Relaxed structures from a DFT study of atomic Cl adsorbed on Mo(110), with half a layer of O in threefold hollows (2×1)

They can include metastable forms and reference structures, such as a clean host or a free molecule. Learned potentials proposed many of the starting structures, and made any amorphous part.

A slab (ClMo64O8), relaxed in rev-vdW-DF2 with the first 32 atoms held:
73
Lattice="10.9054 0 0 -3.6351 10.2817 0 0 0 25.0325" pbc="T T F"
Mo 0.909 1.286 5.006
Mo 3.635 1.286 5.006
Mo 6.361 1.286 5.006
Mo 9.088 1.286 5.006
Mo 0 3.856 5.006
Mo 2.727 3.856 5.006
Mo 5.453 3.856 5.006
Mo 8.179 3.856 5.006
Mo -0.909 6.426 5.006
Mo 1.817 6.426 5.006
Mo 4.544 6.426 5.006
Mo 7.27 6.426 5.006
Mo -1.817 8.997 5.006
Mo 0.909 8.997 5.006
Mo 3.635 8.997 5.006
Mo 6.361 8.997 5.006
Mo 0 0 7.232
Mo 2.727 0 7.232
Mo 5.453 0 7.232
Mo 8.179 0 7.232
Mo -0.909 2.57 7.232
Mo 1.817 2.57 7.232
Mo 4.544 2.57 7.232
Mo 7.27 2.57 7.232
Mo -1.817 5.141 7.232
Mo 0.909 5.141 7.232
Mo 3.635 5.141 7.232
Mo 6.361 5.141 7.232
Mo -2.727 7.711 7.232
Mo 0 7.711 7.232
Mo 2.727 7.711 7.232
Mo 5.453 7.711 7.232
Mo 3.619 1.298 9.439
Mo 9.067 1.307 9.438
Mo 2.71 3.875 9.447
Mo 8.157 3.872 9.428
Mo 7.251 6.434 9.423
Mo 6.341 9.011 9.428
Mo 0.9 1.296 9.491
Mo 6.355 1.3 9.492
Mo -0.007 3.865 9.495
Mo 5.447 3.861 9.495
Mo -0.922 6.423 9.474
Mo 1.792 6.446 9.46
Mo 4.527 6.439 9.499
Mo -1.818 9.001 9.486
Mo 0.899 9.008 9.47
Mo 3.615 9.011 9.519
Mo 10.777 0.093 11.633
Mo 9.884 2.667 11.643
Mo 8.982 5.246 11.625
Mo 8.066 7.798 11.621
Mo 2.687 0.005 11.686
Mo 5.3 0.099 11.701
Mo 7.282 2.544 11.696
Mo 1.828 2.566 11.708
Mo 4.437 2.618 11.651
Mo 0.904 5.132 11.711
Mo 6.379 5.106 11.698
Mo 3.526 5.255 11.657
Mo -0.023 7.715 11.729
Mo 2.666 7.734 11.719
Mo 5.486 7.684 11.682
Mo 4.552 10.257 11.693
O 1.282 0.943 12.826
O 6.817 0.946 12.846
O 0.393 3.497 12.832
O 5.834 3.48 12.823
O 4.98 6.054 12.835
O 4.16 8.632 12.845
O -1.486 8.661 12.819
O -0.521 6.039 12.851
Cl 1.414 8.618 13.658

A slab (ClMo64O8), relaxed in vdW-DF2 with the first 32 atoms held:
73
Lattice="11.1831 0 0 -3.7277 10.5435 0 0 0 25.67" pbc="T T F"
Mo 0.932 1.318 5.134
Mo 3.727 1.318 5.134
Mo 6.523 1.318 5.134
Mo 9.319 1.318 5.134
Mo 0 3.954 5.134
Mo 2.796 3.954 5.134
Mo 5.592 3.954 5.134
Mo 8.387 3.954 5.134
Mo -0.932 6.59 5.134
Mo 1.864 6.59 5.134
Mo 4.66 6.59 5.134
Mo 7.456 6.59 5.134
Mo -1.864 9.226 5.134
Mo 0.932 9.226 5.134
Mo 3.727 9.226 5.134
Mo 6.523 9.226 5.134
Mo 0 0 7.417
Mo 2.796 0 7.417
Mo 5.592 0 7.417
Mo 8.387 0 7.417
Mo -0.932 2.636 7.417
Mo 1.864 2.636 7.417
Mo 4.66 2.636 7.417
Mo 7.456 2.636 7.417
Mo -1.864 5.272 7.417
Mo 0.932 5.272 7.417
Mo 3.727 5.272 7.417
Mo 6.523 5.272 7.417
Mo -2.796 7.907 7.417
Mo 0 7.907 7.417
Mo 2.796 7.907 7.417
Mo 5.592 7.907 7.417
Mo 0.928 1.328 9.732
Mo 3.71 1.33 9.676
Mo 6.519 1.332 9.738
Mo 9.297 1.342 9.677
Mo -0.002 3.962 9.738
Mo 2.783 3.973 9.692
Mo 5.59 3.958 9.739
Mo 8.365 3.97 9.667
Mo -0.942 6.587 9.717
Mo 1.837 6.611 9.699
Mo 4.643 6.605 9.742
Mo 7.436 6.599 9.663
Mo -1.86 9.229 9.728
Mo 0.926 9.237 9.717
Mo 6.504 9.241 9.669
Mo 3.713 9.239 9.762
Mo 11.036 0.096 11.927
Mo 10.125 2.729 11.941
Mo 9.191 5.375 11.921
Mo 8.259 7.987 11.918
Mo 5.413 0.115 11.998
Mo 1.899 2.617 12.012
Mo 7.495 2.6 12.002
Mo 4.544 2.663 11.955
Mo 0.941 5.244 12.011
Mo 6.556 5.222 12
Mo 3.594 5.408 11.954
Mo -0.001 7.894 12.028
Mo 2.716 7.908 12.032
Mo 5.648 7.867 11.984
Mo -0.954 10.532 11.986
Mo 4.689 10.505 11.994
O 1.316 0.951 13.121
O 6.995 0.96 13.138
O 0.403 3.569 13.128
O 5.971 3.555 13.119
O -0.545 6.173 13.142
O 5.11 6.195 13.133
O 4.268 8.843 13.136
O -1.525 8.864 13.11
Cl 1.467 8.787 14.072

A slab (ClMo64O8), relaxed in RPBE with the first 32 atoms held:
73
Lattice="10.9969 0 0 -3.6656 10.3679 0 0 0 25.2425" pbc="T T F"
Mo 0.917 1.297 5.048
Mo 3.665 1.297 5.048
Mo 6.415 1.297 5.048
Mo 9.164 1.297 5.048
Mo 0 3.888 5.048
Mo 2.749 3.888 5.048
Mo 5.499 3.888 5.048
Mo 8.247 3.888 5.048
Mo -0.917 6.48 5.048
Mo 1.833 6.48 5.048
Mo 4.582 6.48 5.048
Mo 7.331 6.48 5.048
Mo -1.833 9.072 5.048
Mo 0.917 9.072 5.048
Mo 3.665 9.072 5.048
Mo 6.415 9.072 5.048
Mo 0 0 7.293
Mo 2.749 0 7.293
Mo 5.499 0 7.293
Mo 8.247 0 7.293
Mo -0.917 2.592 7.293
Mo 1.833 2.592 7.293
Mo 4.582 2.592 7.293
Mo 7.331 2.592 7.293
Mo -1.833 5.184 7.293
Mo 0.917 5.184 7.293
Mo 3.665 5.184 7.293
Mo 6.415 5.184 7.293
Mo -2.749 7.776 7.293
Mo 0 7.776 7.293
Mo 2.749 7.776 7.293
Mo 5.499 7.776 7.293
Mo 3.65 1.308 9.52
Mo 9.143 1.319 9.517
Mo 2.734 3.907 9.529
Mo 8.225 3.904 9.508
Mo 1.806 6.501 9.542
Mo 7.311 6.489 9.501
Mo 6.395 9.087 9.508
Mo 0.91 1.306 9.571
Mo 6.409 1.31 9.574
Mo -0.005 3.897 9.575
Mo 5.493 3.892 9.574
Mo -0.929 6.477 9.554
Mo 4.564 6.494 9.579
Mo -1.832 9.076 9.566
Mo 0.908 9.083 9.554
Mo 3.648 9.086 9.6
Mo 10.871 0.095 11.722
Mo 4.48 2.635 11.743
Mo 9.972 2.688 11.735
Mo 3.554 5.306 11.747
Mo 9.056 5.29 11.714
Mo 8.136 7.861 11.71
Mo 5.349 0.101 11.794
Mo 1.847 2.578 11.805
Mo 7.345 2.56 11.792
Mo 6.43 5.143 11.793
Mo 0.909 5.165 11.807
Mo 5.533 7.743 11.778
Mo -0.021 7.769 11.833
Mo 2.687 7.797 11.825
Mo 4.594 10.339 11.788
Mo -0.953 10.364 11.785
O 1.301 0.941 12.932
O 6.885 0.95 12.95
O 0.403 3.514 12.938
O 5.885 3.501 12.928
O 5.027 6.097 12.94
O -1.501 8.72 12.923
O -0.527 6.073 12.956
O 4.208 8.702 12.95
Cl 1.432 8.664 13.8
